Relaxed structures from a DFT study of P substituting for Sc at the Σ5 (210)[001] symmetric tilt grain boundary in L12 Al3Sc

They can include metastable forms and reference structures, such as a clean host or a free molecule. Learned potentials proposed many of the starting structures, and made any amorphous part.

A periodic cell (Al126PSc41), relaxed in r2SCAN with the first 24 atoms held:
168
Lattice="12.2598 0 0 0 9.1379 0 0 0 26.415" pbc="T T T"
Al 2.043 1.541 0.216
Al 6.13 1.541 0.216
Al 10.217 1.541 0.216
Sc 0 8.482 0.871
Sc 4.087 8.482 0.871
Sc 8.173 8.482 0.871
Al 2.043 4.019 1.262
Al 6.13 4.019 1.262
Al 10.217 4.019 1.262
Al 0 2.273 1.929
Al 4.087 2.273 1.929
Al 8.173 2.273 1.929
Al 0 6.841 24.487
Al 4.087 6.841 24.487
Al 8.173 6.841 24.487
Al 2.043 8.588 25.153
Al 6.13 8.588 25.153
Al 10.217 8.588 25.153
Sc 0 3.913 25.544
Sc 4.087 3.913 25.544
Sc 8.173 3.913 25.544
Al 2.043 6.11 26.199
Al 6.13 6.11 26.199
Al 10.217 6.11 26.199
Al 2.049 6.934 2.251
Al 6.131 6.933 2.255
Al 10.214 6.934 2.25
Al 2.046 0.47 2.858
Al 6.13 0.471 2.867
Al 10.214 0.47 2.859
Sc 0 5.04 2.963
Sc 4.091 5.038 2.967
Sc 8.169 5.037 2.967
Al -0.001 7.811 3.817
Al 4.087 7.808 3.828
Al 8.172 7.808 3.828
Al 2.044 3.213 3.879
Al 6.128 3.211 3.89
Al 10.212 3.212 3.877
Sc -0.001 1.402 4.733
Sc 4.076 1.398 4.756
Sc 8.18 1.398 4.754
Al 2.05 5.943 4.801
Al 6.129 5.94 4.817
Al 10.208 5.943 4.8
Al 4.088 4.128 5.707
Al 8.168 4.128 5.707
Al 12.258 4.124 5.683
Al 2.036 8.702 5.652
Al 6.129 8.712 5.658
Al 10.221 8.702 5.652
Al 2.034 2.302 6.603
Al 6.128 2.308 6.611
Al 10.223 2.301 6.602
Sc -0.001 6.874 6.558
Sc 4.089 6.875 6.601
Sc 8.168 6.875 6.601
Al 4.08 0.483 7.508
Al 8.178 0.482 7.506
Al 2.033 5.056 7.539
Al 10.225 5.056 7.537
Al -0.001 0.46 7.553
Al 6.128 5.042 7.574
Sc 12.258 3.221 8.407
Al 1.995 7.824 8.412
Al 6.128 7.803 8.395
Al 10.26 7.824 8.409
Sc 4.066 3.22 8.473
Sc 8.191 3.22 8.472
Al 1.986 1.369 9.318
Al 6.128 1.411 9.326
Al 10.271 1.367 9.317
Al 12.258 5.985 9.302
Al 4.089 5.952 9.377
Al 8.167 5.95 9.378
Sc 4.093 8.713 10.236
Sc 8.161 8.713 10.232
Al 1.999 4.163 10.335
Al 10.256 4.165 10.333
Al 6.128 4.122 10.352
Al 2.001 6.88 10.909
Al 10.253 6.883 10.908
Al 6.127 6.789 10.956
Al 12.257 2.363 11.199
Al 4.063 2.315 11.287
Al 8.192 2.316 11.287
Al 1.936 0.503 11.83
Al 10.316 0.501 11.831
Al 6.128 0.598 11.95
P 12.256 8.003 11.987
Sc 4.044 5.243 12.326
Sc 8.213 5.242 12.324
Sc 12.256 5.279 12.339
Al 1.982 2.991 12.988
Al 10.269 2.99 12.989
Al 6.125 3.062 12.981
Al 6.13 7.625 13.417
Al 2.103 7.594 13.485
Al 10.155 7.594 13.486
Sc 12.257 0.613 14.109
Sc 4.048 0.662 14.054
Sc 8.21 0.658 14.056
Al 2.038 5.117 14.472
Al 6.13 5.146 14.453
Al 10.22 5.118 14.471
Al 12.258 6.832 15.216
Al 4.105 6.868 15.153
Al 8.151 6.869 15.154
Al 6.129 2.208 15.443
Al 2.034 2.206 15.462
Al 10.224 2.206 15.462
Al 2.035 8.669 16.08
Al 6.131 8.689 16.071
Al 10.224 8.668 16.081
Sc 4.088 4.111 16.173
Sc 8.17 4.11 16.172
Sc 12.259 4.09 16.191
Al -0.001 1.327 17.047
Al 4.086 1.339 17.026
Al 8.171 1.337 17.026
Al 2.037 5.93 17.098
Al 6.13 5.941 17.082
Al 10.222 5.929 17.097
Al 2.043 3.206 18.02
Al 6.129 3.205 18.007
Al 10.214 3.206 18.021
Sc -0.001 7.744 17.989
Sc 8.174 7.749 17.96
Sc 4.083 7.75 17.959
Al 2.046 0.45 18.865
Al 10.212 0.449 18.866
Al 6.129 0.451 18.85
Al 4.087 5.022 18.911
Al 8.17 5.021 18.911
Al 12.258 5.011 18.926
Sc -0.001 2.276 19.818
Sc 4.087 2.282 19.807
Sc 8.171 2.282 19.808
Al 2.044 6.845 19.819
Al 10.214 6.843 19.819
Al 6.129 6.851 19.81
Al 0 8.675 20.718
Al 4.088 8.679 20.71
Al 8.17 8.678 20.709
Al 2.043 4.11 20.77
Al 6.129 4.113 20.763
Al 10.214 4.11 20.771
Al 2.045 1.354 21.606
Al 6.129 1.356 21.602
Al 10.213 1.355 21.606
Sc -0.001 5.949 21.675
Sc 4.087 5.951 21.669
Sc 8.171 5.952 21.67
Al 2.043 7.765 22.536
Al 6.127 7.767 22.531
Al 10.213 7.765 22.537
Al 4.085 3.222 22.587
Al 8.173 3.222 22.586
Al 12.258 3.22 22.59
Sc 0 0.454 23.442
Sc 4.087 0.456 23.442
Sc 8.171 0.455 23.44
Al 2.041 5.026 23.555
Al 6.127 5.027 23.552
Al 10.212 5.026 23.555
Al 2.043 2.353 24.162
Al 6.129 2.354 24.16
Al 10.215 2.353 24.162

A periodic cell (Al126PSc41), relaxed in r2SCAN with the first 24 atoms held:
168
Lattice="12.2598 0 0 0 9.1379 0 0 0 26.415" pbc="T T T"
Al 2.043 1.541 0.216
Al 6.13 1.541 0.216
Al 10.217 1.541 0.216
Sc 0 8.482 0.871
Sc 4.087 8.482 0.871
Sc 8.173 8.482 0.871
Al 2.043 4.019 1.262
Al 6.13 4.019 1.262
Al 10.217 4.019 1.262
Al 0 2.273 1.929
Al 4.087 2.273 1.929
Al 8.173 2.273 1.929
Al 0 6.841 24.487
Al 4.087 6.841 24.487
Al 8.173 6.841 24.487
Al 2.043 8.588 25.153
Al 6.13 8.588 25.153
Al 10.217 8.588 25.153
Sc 0 3.913 25.544
Sc 4.087 3.913 25.544
Sc 8.173 3.913 25.544
Al 2.043 6.11 26.199
Al 6.13 6.11 26.199
Al 10.217 6.11 26.199
Al 2.043 6.918 2.256
Al 6.131 6.917 2.255
Al 10.22 6.918 2.255
Al 2.044 0.454 2.863
Al 6.13 0.454 2.858
Al 10.217 0.454 2.863
Sc 0 5.021 2.976
Sc 4.087 5.021 2.973
Sc 8.173 5.022 2.972
Al -0.001 7.785 3.831
Al 4.084 7.785 3.831
Al 8.176 7.786 3.831
Al 2.041 3.19 3.881
Al 6.128 3.189 3.879
Al 10.216 3.19 3.882
Sc 4.085 1.374 4.744
Sc 8.172 1.374 4.745
Sc -0.001 1.373 4.75
Al 2.043 5.915 4.814
Al 6.13 5.917 4.815
Al 10.217 5.915 4.813
Al -0.001 4.096 5.709
Al 4.084 4.102 5.699
Al 8.173 4.102 5.699
Al 2.042 8.67 5.66
Al 6.128 8.67 5.652
Al 10.216 8.671 5.659
Al 2.041 2.266 6.599
Al 6.129 2.266 6.595
Al 10.217 2.266 6.6
Sc -0.001 6.839 6.604
Sc 4.078 6.836 6.609
Sc 8.182 6.836 6.61
Al -0.001 0.434 7.513
Al 4.075 0.434 7.502
Al 8.185 0.435 7.503
Al 2.036 4.996 7.557
Al 6.13 5.023 7.558
Al 10.224 4.995 7.559
Sc 4.096 3.165 8.43
Sc 8.162 3.166 8.43
Al 2.026 7.748 8.431
Al 10.231 7.749 8.431
Al 6.129 7.772 8.396
Sc 0 3.153 8.463
Al 2.047 1.349 9.307
Al 6.13 1.341 9.303
Al 10.212 1.35 9.308
Al 4.06 5.9 9.39
Al 8.196 5.899 9.39
Al 12.258 5.866 9.419
Al 2.062 4.078 10.343
Al 6.129 4.12 10.305
Al 10.194 4.079 10.342
Sc 4.057 8.658 10.254
Sc 8.198 8.659 10.253
Sc 12.258 8.685 10.271
Al 6.127 6.797 10.934
Al 1.95 6.681 11.046
Al 10.303 6.681 11.044
Al 4.147 2.29 11.2
Al 8.11 2.291 11.199
Al 12.257 2.37 11.289
Al 2.044 0.636 11.936
Al 6.128 0.556 11.921
Al 10.214 0.637 11.935
Sc 4.14 5.26 12.324
Sc 8.115 5.261 12.326
Al 6.128 3.044 12.984
Al 2.349 3.057 12.983
Al 9.906 3.058 12.983
Al 6.131 7.631 13.41
Al 2.068 7.724 13.443
Al 10.195 7.723 13.443
P 12.257 3.574 13.653
Sc 4.098 0.717 14.078
Sc 8.162 0.714 14.081
Sc -0.001 0.826 14.083
Al 1.915 5.232 14.337
Al 10.339 5.232 14.339
Al 6.129 5.166 14.466
Al 4.09 6.93 15.122
Al 8.169 6.928 15.122
Al 12.259 7.027 15.167
Al 2.05 2.268 15.488
Al 6.131 2.264 15.465
Al 10.21 2.269 15.488
Sc 4.037 4.17 16.113
Sc 8.222 4.168 16.115
Al 6.131 8.717 16.063
Al 2.043 8.754 16.091
Al 10.219 8.753 16.089
Sc -0.001 4.181 16.234
Al 4.093 1.393 17.04
Al 8.163 1.394 17.04
Al 0.001 1.397 17.07
Al 2.036 5.999 17.068
Al 6.13 5.972 17.069
Al 10.224 6 17.069
Al 2.054 3.268 18.029
Al 6.13 3.26 17.998
Al 10.206 3.268 18.031
Sc -0.001 7.809 17.988
Sc 4.089 7.79 17.954
Sc 8.169 7.791 17.953
Al 6.13 0.49 18.848
Al 2.048 0.502 18.858
Al 10.211 0.501 18.86
Al 4.084 5.059 18.894
Al 8.172 5.06 18.895
Al 12.258 5.082 18.928
Sc -0.001 2.331 19.82
Sc 4.091 2.319 19.812
Sc 8.168 2.319 19.812
Al 2.048 6.885 19.811
Al 6.129 6.879 19.801
Al 10.208 6.886 19.811
Al -0.001 8.714 20.716
Al 4.091 8.709 20.709
Al 8.169 8.709 20.71
Al 2.047 4.148 20.768
Al 6.129 4.142 20.754
Al 10.21 4.147 20.769
Al 2.045 1.386 21.606
Al 6.129 1.381 21.604
Al 10.213 1.385 21.607
Sc 4.09 5.975 21.663
Sc 8.168 5.975 21.664
Sc 12.258 5.982 21.674
Al 2.046 7.788 22.533
Al 6.128 7.788 22.531
Al 10.211 7.789 22.533
Al 0 3.248 22.589
Al 4.088 3.243 22.585
Al 8.171 3.243 22.586
Sc 0 0.473 23.446
Sc 4.088 0.471 23.448
Sc 8.172 0.472 23.448
Al 2.043 5.043 23.553
Al 6.127 5.041 23.551
Al 10.212 5.043 23.553
Al 2.044 2.369 24.163
Al 6.129 2.369 24.161
Al 10.215 2.369 24.163

A slab (Al126PSc41), relaxed in r2SCAN with the first 24 atoms held:
168
Lattice="12.2598 0 0 0 9.1379 0 0 0 38.92" pbc="T T F"
Al 0.001 6.84 17.536
Al 4.088 6.84 17.536
Al 8.174 6.84 17.536
Al 2.044 8.568 18.208
Al 6.131 8.568 18.208
Al 10.217 8.568 18.208
Sc 0.001 3.914 18.576
Sc 4.088 3.914 18.576
Sc 8.174 3.914 18.576
Al 2.044 6.105 19.265
Al 6.131 6.105 19.265
Al 10.217 6.105 19.265
Al 2.044 1.536 19.653
Al 6.131 1.536 19.653
Al 10.217 1.536 19.653
Sc 0.001 8.483 20.342
Sc 4.088 8.483 20.342
Sc 8.174 8.483 20.342
Al 2.044 3.999 20.71
Al 6.131 3.999 20.71
Al 10.217 3.999 20.71
Al 0.001 2.271 21.382
Al 4.088 2.271 21.382
Al 8.174 2.271 21.382
Al 2.038 7.72 6.491
Al 6.125 7.72 6.491
Al 10.211 7.72 6.491
Sc 4.083 0.464 7.272
Sc 8.169 0.464 7.272
Sc 12.256 0.464 7.272
Al 2.037 5.133 7.479
Al 6.124 5.133 7.479
Al 10.211 5.133 7.479
Al 4.082 6.811 8.111
Al 8.169 6.811 8.111
Al 12.256 6.811 8.111
Al 2.041 2.31 8.267
Al 6.128 2.31 8.267
Al 10.214 2.31 8.267
Al 2.04 8.658 9.119
Al 6.127 8.658 9.119
Al 10.213 8.658 9.119
Sc 4.083 4.13 9.238
Sc 8.17 4.13 9.238
Sc 12.256 4.13 9.238
Al 4.083 1.379 10.036
Al 8.17 1.379 10.036
Al 12.257 1.379 10.036
Al 2.039 5.966 10.127
Al 6.126 5.966 10.127
Al 10.213 5.966 10.127
Al 2.04 3.199 11.014
Al 6.127 3.199 11.014
Al 10.213 3.199 11.014
Sc 4.083 7.789 11.017
Sc 8.17 7.789 11.017
Sc 12.256 7.789 11.017
Al 2.041 0.477 11.905
Al 6.127 0.477 11.905
Al 10.214 0.477 11.905
Al 4.083 5.046 11.951
Al 8.17 5.046 11.951
Al 12.257 5.046 11.951
Sc 4.084 2.299 12.838
Sc 8.171 2.299 12.838
Sc 12.257 2.299 12.838
Al 2.041 6.865 12.858
Al 6.128 6.866 12.858
Al 10.214 6.865 12.858
Al 2.041 4.128 13.798
Al 6.128 4.128 13.798
Al 10.214 4.128 13.798
Al 4.084 8.695 13.765
Al 8.17 8.695 13.765
Al 12.257 8.695 13.764
Al 2.04 1.37 14.644
Al 6.127 1.369 14.644
Al 10.214 1.37 14.644
Sc 4.085 5.964 14.72
Sc 8.171 5.964 14.72
Sc 12.258 5.963 14.721
Al -0.001 3.231 15.618
Al 4.085 3.231 15.618
Al 8.173 3.231 15.619
Al 2.041 7.78 15.586
Al 6.127 7.781 15.586
Al 10.214 7.78 15.586
Sc 0 0.465 16.504
Sc 4.087 0.467 16.506
Sc 8.173 0.466 16.506
Al 2.042 5.036 16.596
Al 6.129 5.037 16.596
Al 10.215 5.036 16.596
Al 2.043 2.368 17.191
Al 6.13 2.37 17.191
Al 10.218 2.368 17.191
Al 2.049 6.947 21.724
Al 6.13 6.944 21.73
Al 10.211 6.946 21.723
Al 2.048 0.472 22.32
Al 6.129 0.471 22.332
Al 10.211 0.472 22.321
Sc 0 5.046 22.401
Sc 4.092 5.041 22.412
Sc 8.168 5.041 22.413
Al 2.047 3.216 23.327
Al 6.127 3.215 23.344
Al 10.208 3.216 23.328
Al -0.001 7.812 23.288
Al 4.088 7.806 23.307
Al 8.171 7.807 23.307
Sc 4.08 1.396 24.217
Sc 8.176 1.396 24.217
Sc 12.258 1.406 24.18
Al 6.128 5.944 24.288
Al 2.048 5.952 24.266
Al 10.208 5.951 24.266
Al -0.001 4.136 25.121
Al 2.03 8.704 25.132
Al 6.128 8.705 25.14
Al 10.226 8.705 25.132
Al 4.09 4.13 25.161
Al 8.166 4.132 25.16
Sc 12.258 6.871 26.035
Al 2.041 2.294 26.057
Al 6.128 2.304 26.081
Al 10.215 2.295 26.056
Sc 4.082 6.876 26.093
Sc 8.174 6.876 26.093
Al 4.076 0.481 26.99
Al 8.178 0.481 26.991
Al 12.256 0.468 26.993
Al 6.129 5.049 27.036
Al 2.033 5.067 26.998
Al 10.225 5.069 26.999
Sc 12.257 3.246 27.803
Sc 4.061 3.227 27.926
Sc 8.194 3.228 27.925
Al 6.128 7.779 27.924
Al 1.959 7.81 27.959
Al 10.297 7.81 27.959
Al 1.964 1.371 28.783
Al 6.128 1.401 28.808
Al 10.289 1.37 28.783
Al 12.257 6.009 28.82
Al 4.103 5.957 28.879
Al 8.152 5.959 28.879
Sc 4.061 8.697 29.711
Sc 8.194 8.697 29.712
Al 6.128 4.067 29.824
Al 1.984 4.154 29.769
Al 10.271 4.151 29.77
Al 12.258 2.367 30.576
Al 1.971 6.958 30.63
Al 10.285 6.961 30.629
Al 6.127 6.859 30.662
Al 4.04 2.214 30.851
Al 8.213 2.213 30.852
Al 1.759 0.432 31.348
Al 10.493 0.433 31.35
Al 6.125 0.586 31.447
Sc 4.009 5.01 31.627
Sc 8.246 5.008 31.63
Sc 12.257 5.178 31.7
P 0 7.86 31.988
Al 1.905 3.104 32.376
Al 10.347 3.101 32.377
Al 6.127 3.183 32.422

A slab (Al126PSc41), relaxed in r2SCAN with the first 24 atoms held:
168
Lattice="12.2598 0 0 0 9.1379 0 0 0 38.92" pbc="T T F"
Al 0.001 6.84 17.536
Al 4.088 6.84 17.536
Al 8.174 6.84 17.536
Al 2.044 8.568 18.208
Al 6.131 8.568 18.208
Al 10.217 8.568 18.208
Sc 0.001 3.914 18.576
Sc 4.088 3.914 18.576
Sc 8.174 3.914 18.576
Al 2.044 6.105 19.265
Al 6.131 6.105 19.265
Al 10.217 6.105 19.265
Al 2.044 1.536 19.653
Al 6.131 1.536 19.653
Al 10.217 1.536 19.653
Sc 0.001 8.483 20.342
Sc 4.088 8.483 20.342
Sc 8.174 8.483 20.342
Al 2.044 3.999 20.71
Al 6.131 3.999 20.71
Al 10.217 3.999 20.71
Al 0.001 2.271 21.382
Al 4.088 2.271 21.382
Al 8.174 2.271 21.382
Al 2.038 7.72 6.492
Al 6.124 7.72 6.492
Al 10.211 7.72 6.491
Sc 4.083 0.464 7.273
Sc 8.169 0.464 7.272
Sc 12.256 0.464 7.273
Al 2.037 5.133 7.479
Al 6.124 5.133 7.479
Al 10.211 5.133 7.479
Al 4.082 6.811 8.111
Al 8.169 6.811 8.111
Al 12.256 6.811 8.111
Al 2.041 2.31 8.267
Al 6.128 2.31 8.267
Al 10.214 2.31 8.267
Al 2.04 8.659 9.119
Al 6.126 8.658 9.119
Al 10.213 8.658 9.119
Sc 4.083 4.13 9.238
Sc 8.169 4.13 9.239
Sc 12.256 4.13 9.238
Al 4.083 1.379 10.037
Al 8.17 1.379 10.037
Al 12.256 1.379 10.037
Al 2.039 5.966 10.127
Al 6.126 5.966 10.127
Al 10.213 5.966 10.127
Al 2.04 3.199 11.014
Al 6.127 3.199 11.014
Al 10.213 3.199 11.014
Sc 4.083 7.789 11.017
Sc 8.17 7.789 11.017
Sc 12.256 7.789 11.017
Al 2.041 0.477 11.906
Al 6.127 0.477 11.905
Al 10.214 0.477 11.905
Al 4.083 5.047 11.952
Al 8.17 5.047 11.952
Al 12.256 5.047 11.951
Sc 4.084 2.3 12.838
Sc 8.171 2.3 12.838
Sc 12.257 2.3 12.838
Al 2.041 6.866 12.858
Al 6.128 6.867 12.858
Al 10.214 6.866 12.859
Al 2.041 4.129 13.798
Al 6.128 4.129 13.799
Al 10.214 4.129 13.799
Al 4.083 8.696 13.765
Al 8.17 8.695 13.765
Al 12.257 8.695 13.765
Al 2.04 1.37 14.644
Al 6.127 1.369 14.644
Al 10.213 1.369 14.644
Sc 4.084 5.965 14.721
Sc 8.171 5.964 14.72
Sc 12.258 5.964 14.72
Al -0.001 3.232 15.618
Al 4.085 3.232 15.619
Al 8.172 3.232 15.619
Al 2.04 7.781 15.586
Al 6.128 7.781 15.586
Al 10.214 7.781 15.586
Sc 0 0.467 16.506
Sc 4.086 0.466 16.506
Sc 8.173 0.467 16.506
Al 2.042 5.036 16.596
Al 6.129 5.037 16.596
Al 10.215 5.037 16.598
Al 2.043 2.368 17.192
Al 6.13 2.369 17.192
Al 10.217 2.37 17.192
Al 2.048 6.943 21.722
Al 6.127 6.941 21.729
Al 10.214 6.944 21.724
Al 2.045 0.469 22.325
Al 6.129 0.47 22.326
Al 10.214 0.474 22.319
Sc 0.003 5.042 22.408
Sc 4.09 5.034 22.417
Sc 8.166 5.042 22.405
Al 2.046 3.209 23.327
Al 6.125 3.213 23.337
Al 10.212 3.213 23.321
Al 0.004 7.812 23.292
Al 4.083 7.802 23.308
Al 8.17 7.806 23.301
Sc 0.002 1.399 24.206
Sc 4.089 1.392 24.209
Sc 8.166 1.4 24.206
Al 2.052 5.948 24.266
Al 6.122 5.944 24.283
Al 10.211 5.951 24.259
Al 8.162 4.136 25.141
Al 12.256 4.137 25.132
Al 6.123 8.693 25.134
Al 10.213 8.699 25.114
Al 4.089 4.123 25.174
Al 2.049 8.709 25.15
Al 2.058 2.301 26.048
Al 10.209 2.296 26.044
Sc 0.01 6.891 26.048
Al 6.114 2.295 26.081
Sc 4.074 6.869 26.098
Sc 8.165 6.873 26.095
Al 8.164 0.472 26.95
Al 4.097 0.46 27.012
Al 12.256 0.467 26.979
Al 2.038 5.047 26.989
Al 6.107 5.04 27.022
Al 10.234 5.061 26.954
Sc 12.228 3.197 27.83
Sc 8.174 3.239 27.861
Al 10.272 7.793 27.896
Sc 4.099 3.21 27.969
Al 2.03 7.758 27.956
Al 6.081 7.759 27.954
Al 2.046 1.358 28.65
Al 6.152 1.332 28.818
Al 10.207 1.389 28.811
Al 8.182 5.933 28.85
Al 4.046 5.951 28.924
Al 12.254 5.968 28.858
Al 1.927 4.207 29.642
Al 10.261 4.192 29.628
Sc 8.204 8.605 29.626
Al 6.173 4.109 29.813
Sc 0.084 8.82 29.805
Sc 3.98 8.712 29.855
Al 8.156 2.196 30.52
Al 10.362 6.879 30.613
Al 1.92 6.728 30.713
Al 6.104 6.831 30.701
Al 11.887 2.396 30.831
Al 4.603 2.169 30.924
Al 2.125 2.023 31.319
Al 10.123 0.429 31.549
Al 6.371 0.398 31.556
Sc 3.973 4.838 31.62
Sc 8.288 5.026 31.553
P 10.937 4.276 32.099
Al 1.136 4.476 32.306
Al 6.54 3.036 32.544
Al 9.341 2.538 32.877

A slab (Al126PSc41), relaxed in r2SCAN with the first 24 atoms held:
168
Lattice="12.2598 0 0 0 9.1379 0 0 0 38.92" pbc="T T F"
Al 0.001 6.84 17.536
Al 4.088 6.84 17.536
Al 8.174 6.84 17.536
Al 2.044 8.568 18.208
Al 6.131 8.568 18.208
Al 10.217 8.568 18.208
Sc 0.001 3.914 18.576
Sc 4.088 3.914 18.576
Sc 8.174 3.914 18.576
Al 2.044 6.105 19.265
Al 6.131 6.105 19.265
Al 10.217 6.105 19.265
Al 2.044 1.536 19.653
Al 6.131 1.536 19.653
Al 10.217 1.536 19.653
Sc 0.001 8.483 20.342
Sc 4.088 8.483 20.342
Sc 8.174 8.483 20.342
Al 2.044 3.999 20.71
Al 6.131 3.999 20.71
Al 10.217 3.999 20.71
Al 0.001 2.271 21.382
Al 4.088 2.271 21.382
Al 8.174 2.271 21.382
Al 2.038 7.722 6.491
Al 6.125 7.721 6.491
Al 10.211 7.721 6.49
Sc 4.083 0.465 7.272
Sc 8.169 0.465 7.272
Sc 12.256 0.465 7.272
Al 2.037 5.135 7.479
Al 6.124 5.135 7.479
Al 10.211 5.135 7.478
Al 4.082 6.812 8.111
Al 8.169 6.812 8.111
Al 12.256 6.812 8.111
Al 2.041 2.311 8.266
Al 6.128 2.311 8.267
Al 10.214 2.311 8.267
Al 2.04 8.66 9.119
Al 6.127 8.659 9.118
Al 10.213 8.659 9.118
Sc 4.083 4.131 9.238
Sc 8.17 4.131 9.238
Sc 12.256 4.131 9.238
Al 4.083 1.38 10.036
Al 8.17 1.38 10.036
Al 12.257 1.38 10.036
Al 2.039 5.967 10.126
Al 6.126 5.967 10.127
Al 10.213 5.967 10.126
Al 2.04 3.2 11.014
Al 6.127 3.2 11.014
Al 10.214 3.2 11.014
Sc 4.083 7.79 11.017
Sc 8.17 7.79 11.017
Sc 12.256 7.79 11.017
Al 2.041 0.478 11.905
Al 6.127 0.478 11.905
Al 10.214 0.478 11.905
Al 4.083 5.048 11.951
Al 8.17 5.048 11.951
Al 12.257 5.048 11.951
Sc 4.084 2.3 12.838
Sc 8.171 2.3 12.838
Sc 12.257 2.301 12.838
Al 2.041 6.867 12.858
Al 6.128 6.867 12.858
Al 10.214 6.867 12.858
Al 2.041 4.13 13.798
Al 6.128 4.129 13.799
Al 10.214 4.13 13.799
Al 4.084 8.696 13.764
Al 8.171 8.696 13.765
Al 12.257 8.696 13.765
Al 2.04 1.371 14.644
Al 6.127 1.37 14.644
Al 10.214 1.37 14.644
Sc 4.084 5.965 14.72
Sc 8.171 5.965 14.72
Sc 12.258 5.965 14.72
Al 0 3.232 15.618
Al 4.086 3.232 15.618
Al 8.172 3.232 15.618
Al 2.041 7.782 15.585
Al 6.128 7.782 15.585
Al 10.214 7.782 15.586
Sc 0 0.467 16.506
Sc 4.086 0.467 16.505
Sc 8.173 0.467 16.505
Al 2.042 5.037 16.596
Al 6.129 5.037 16.596
Al 10.216 5.038 16.597
Al 2.044 2.369 17.192
Al 6.13 2.369 17.192
Al 10.217 2.37 17.191
Al 2.047 6.94 21.724
Al 6.128 6.938 21.727
Al 10.214 6.941 21.724
Al 2.045 0.468 22.324
Al 6.128 0.467 22.325
Al 10.214 0.471 22.32
Sc 0.002 5.039 22.412
Sc 4.089 5.033 22.416
Sc 8.168 5.037 22.41
Al 2.044 3.208 23.328
Al 6.125 3.211 23.337
Al 10.213 3.213 23.326
Al 0 7.807 23.294
Al 4.085 7.8 23.304
Al 8.17 7.803 23.299
Sc -0.001 1.399 24.207
Sc 4.087 1.391 24.208
Sc 8.168 1.398 24.203
Al 2.047 5.941 24.27
Al 6.124 5.938 24.281
Al 10.212 5.942 24.265
Al 0.001 4.135 25.143
Al 8.17 4.13 25.147
Al 2.046 8.698 25.127
Al 6.125 8.691 25.129
Al 10.212 8.698 25.116
Al 4.083 4.124 25.167
Al 2.054 2.293 26.058
Al 6.117 2.29 26.076
Al 10.21 2.297 26.053
Sc 0.006 6.885 26.056
Sc 4.073 6.863 26.089
Sc 8.168 6.868 26.086
Al 4.084 0.462 26.993
Al 8.158 0.473 26.952
Al 12.257 0.471 26.968
Al 2.037 5.04 27.019
Al 6.115 5.035 27.014
Al 10.233 5.051 26.975
Sc 4.086 3.21 27.944
Sc 8.176 3.228 27.872
Sc 12.254 3.196 27.853
Al 6.104 7.749 27.923
Al 2.026 7.755 27.928
Al 10.24 7.773 27.886
Al 2.045 1.377 28.748
Al 6.115 1.365 28.819
Al 10.209 1.412 28.826
Al 0.006 5.93 28.897
Al 4.06 5.934 28.902
Al 8.176 5.922 28.868
Sc 8.182 8.633 29.636
Al 2.001 4.059 29.739
Al 10.287 4.143 29.688
Sc 12.245 8.752 29.702
Al 6.139 4.074 29.797
Sc 4.051 8.664 29.752
Al 8.13 2.197 30.543
Al 10.289 6.84 30.592
Al 1.95 6.822 30.705
Al 6.139 6.836 30.686
Al 12.191 2.349 30.772
Al 4.156 2.185 30.874
Al 1.988 0.63 31.404
Al 10.169 0.447 31.546
Al 6.215 0.49 31.469
Sc 8.241 4.945 31.575
Sc 4.044 4.976 31.632
P 11.007 4.126 32.095
Al 1.171 4.579 32.258
Al 6.323 3.03 32.437
Al 9.316 2.507 32.89
